Relaxed structures: R-3m CdCl2(0001) on Fm-3m Na2Te(111)

7 cells of CdCl2(0001) on 4 of Na2Te(111), with [5-4-10] along [10-1]; the film is strained by +0.5% and +0.5% in the plane and −0.3% along its normal. The learned potential PET-MAD placed the film on the substrate, for up to three pairs of terminations. DFT then relaxed up to 6 Å on each side of the interface, with the rest of the substrate held and the rest of the film rigid, and the same atoms of each slab alone.

The interface (28 Cd, 56 Cl, 40 Na and 20 Te atoms), relaxed in r2SCAN+rVV10:
144
Lattice="10.2155 0 0 -5.1078 8.8469 0 0 0 56" pbc="T T F"
Na 2.556 1.477 7.208
Na 7.664 1.477 7.208
Na 0.002 5.901 7.208
Na 5.11 5.901 7.208
Te 0.004 2.951 8.077
Te 5.112 2.951 8.077
Te -2.55 7.375 8.077
Te 2.558 7.375 8.077
Na 0.007 0.006 9.178
Na 5.115 0.006 9.178
Na -2.547 4.429 9.178
Na 2.561 4.429 9.178
Na -0.004 2.945 11.24
Na 5.103 2.945 11.24
Na -2.558 7.369 11.24
Na 2.549 7.369 11.24
Te 0 0 12.289
Te 5.108 0 12.289
Te -2.554 4.423 12.289
Te 2.554 4.423 12.289
Na 2.554 1.474 13.331
Na 7.662 1.474 13.331
Na 0 5.898 13.331
Na 5.108 5.898 13.331
Na 0 0 15.416
Na 5.108 0 15.416
Na -2.554 4.423 15.416
Na 2.554 4.423 15.416
Te 2.554 1.474 16.459
Te 7.662 1.474 16.459
Te 0 5.898 16.459
Te 5.108 5.898 16.459
Na 0 2.949 17.502
Na 5.108 2.949 17.502
Na -2.554 7.372 17.502
Na 2.554 7.372 17.502
Na 2.554 1.474 19.587
Na 7.662 1.474 19.587
Na 0 5.898 19.587
Na 5.108 5.898 19.587
Te 0 2.949 20.629
Te 5.108 2.949 20.629
Te -2.554 7.372 20.629
Te 2.554 7.372 20.629
Na 0 -0.001 21.698
Na 5.108 0 21.687
Na -2.555 4.424 21.698
Na 2.554 4.423 21.698
Na -0.003 2.95 23.757
Na 5.107 2.957 23.753
Na -2.56 7.368 23.753
Na 2.559 7.368 23.753
Te 5.108 0.002 24.822
Te 2.555 4.427 24.854
Te 7.654 4.425 24.856
Te 5.109 8.842 24.852
Na 2.552 1.479 25.737
Na 7.666 1.472 25.747
Na -0.007 5.894 25.751
Na 5.105 5.9 25.797
Cl 8.683 1.194 28.581
Cl 2.18 2.37 28.576
Cl 5.807 3.673 28.554
Cl -0.688 4.996 28.578
Cl 2.899 6.248 28.566
Cl -3.648 7.477 28.555
Cl -0.015 8.741 28.683
Cd -2.938 5.375 29.948
Cd -0.016 2.852 29.974
Cd 3.638 4.121 29.955
Cd 4.366 7.903 29.965
Cd 2.908 0.299 30.081
Cd 6.529 1.594 30.087
Cd 0.732 6.656 30.1
Cl 0.683 0.743 31.412
Cl 8.026 3.305 31.412
Cl 1.467 4.505 31.415
Cl 5.096 5.797 31.397
Cl 4.339 2.044 31.464
Cl -1.502 7.025 31.467
Cl 2.217 8.332 31.474
Cl 2.904 0.322 34.379
Cl 6.552 1.586 34.379
Cl -0.015 2.85 34.379
Cl 3.633 4.114 34.379
Cl -2.934 5.378 34.379
Cl 0.715 6.642 34.379
Cl 4.363 7.906 34.379
Cd 0.714 0.745 35.809
Cd 4.363 2.008 35.809
Cd 8.011 3.272 35.809
Cd 1.444 4.536 35.809
Cd 5.093 5.8 35.809
Cd -1.474 7.064 35.809
Cd 2.174 8.328 35.809
Cl 8.741 1.167 37.239
Cl 2.174 2.431 37.239
Cl 5.822 3.695 37.239
Cl -0.745 4.958 37.239
Cl 2.904 6.222 37.239
Cl -3.663 7.486 37.239
Cl -0.015 8.75 37.239
Cl 0.715 0.744 40.154
Cl 4.363 2.008 40.154
Cl 8.011 3.271 40.154
Cl 1.444 4.535 40.154
Cl 5.093 5.799 40.154
Cl -1.474 7.063 40.154
Cl 2.174 8.327 40.154
Cd 8.741 1.166 41.584
Cd 2.174 2.43 41.584
Cd 5.822 3.693 41.584
Cd -0.745 4.957 41.584
Cd 2.904 6.221 41.584
Cd -3.663 7.485 41.584
Cd -0.015 8.749 41.584
Cl 2.904 0.324 43.014
Cl 6.552 1.588 43.014
Cl -0.015 2.852 43.014
Cl 3.633 4.116 43.014
Cl -2.934 5.38 43.014
Cl 0.715 6.644 43.014
Cl 4.363 7.907 43.014
Cl 8.74 1.166 45.97
Cl 2.172 2.43 45.97
Cl 5.821 3.694 45.97
Cl -0.746 4.958 45.97
Cl 2.902 6.221 45.97
Cl -3.665 7.485 45.97
Cl -0.017 8.749 45.97
Cd 2.902 0.324 47.395
Cd 6.551 1.588 47.395
Cd -0.016 2.852 47.395
Cd 3.632 4.116 47.395
Cd -2.935 5.379 47.395
Cd 0.714 6.643 47.395
Cd 4.362 7.907 47.395
Cl 0.712 0.745 48.828
Cl 4.361 2.009 48.828
Cl 8.009 3.273 48.828
Cl 1.442 4.537 48.828
Cl 5.09 5.801 48.828
Cl -1.477 7.065 48.828
Cl 2.172 8.328 48.828

The strained slab of R-3m CdCl2(0001) alone (28 Cd and 56 Cl atoms), relaxed in r2SCAN+rVV10:
84
Lattice="10.2155 0 0 -5.1078 8.8469 0 0 0 33.6" pbc="T T F"
Cl 8.739 1.161 6.67
Cl 2.172 2.425 6.67
Cl 5.82 3.689 6.67
Cl -0.747 4.952 6.67
Cl 2.901 6.216 6.67
Cl -3.666 7.48 6.67
Cl -0.017 8.744 6.67
Cd 2.903 0.319 8.102
Cd 6.552 1.583 8.102
Cd -0.015 2.847 8.102
Cd 3.633 4.111 8.102
Cd -2.934 5.375 8.102
Cd 0.714 6.638 8.102
Cd 4.363 7.902 8.102
Cl 0.715 0.741 9.527
Cl 4.364 2.004 9.527
Cl 8.012 3.268 9.527
Cl 1.445 4.532 9.527
Cl 5.093 5.796 9.527
Cl -1.474 7.06 9.527
Cl 2.175 8.324 9.527
Cl 2.905 0.321 12.481
Cl 6.553 1.585 12.481
Cl -0.014 2.848 12.481
Cl 3.635 4.112 12.481
Cl -2.933 5.376 12.481
Cl 0.716 6.64 12.481
Cl 4.364 7.904 12.481
Cd 0.716 0.743 13.911
Cd 4.364 2.007 13.911
Cd 8.012 3.27 13.911
Cd 1.445 4.534 13.911
Cd 5.094 5.798 13.911
Cd -1.473 7.062 13.911
Cd 2.175 8.326 13.911
Cl 8.742 1.165 15.341
Cl 2.175 2.429 15.341
Cl 5.823 3.693 15.341
Cl -0.744 4.957 15.341
Cl 2.905 6.221 15.341
Cl -3.662 7.484 15.341
Cl -0.014 8.748 15.341
Cl 0.716 0.742 18.256
Cl 4.364 2.006 18.256
Cl 8.013 3.27 18.256
Cl 1.446 4.534 18.256
Cl 5.094 5.797 18.256
Cl -1.473 7.061 18.256
Cl 2.175 8.325 18.256
Cd 8.742 1.164 19.686
Cd 2.175 2.428 19.686
Cd 5.823 3.692 19.686
Cd -0.744 4.956 19.686
Cd 2.905 6.219 19.686
Cd -3.662 7.483 19.686
Cd -0.014 8.747 19.686
Cl 2.905 0.322 21.116
Cl 6.553 1.586 21.116
Cl -0.014 2.85 21.116
Cl 3.634 4.114 21.116
Cl -2.933 5.378 21.116
Cl 0.716 6.642 21.116
Cl 4.364 7.906 21.116
Cl 8.741 1.164 24.072
Cl 2.174 2.428 24.072
Cl 5.822 3.692 24.072
Cl -0.745 4.956 24.072
Cl 2.903 6.22 24.072
Cl -3.664 7.483 24.072
Cl -0.015 8.747 24.072
Cd 2.904 0.322 25.497
Cd 6.552 1.586 25.497
Cd -0.015 2.85 25.497
Cd 3.633 4.114 25.497
Cd -2.934 5.378 25.497
Cd 0.715 6.641 25.497
Cd 4.363 7.905 25.497
Cl 0.714 0.743 26.93
Cl 4.362 2.007 26.93
Cl 8.01 3.271 26.93
Cl 1.443 4.535 26.93
Cl 5.092 5.799 26.93
Cl -1.476 7.063 26.93
Cl 2.173 8.327 26.93
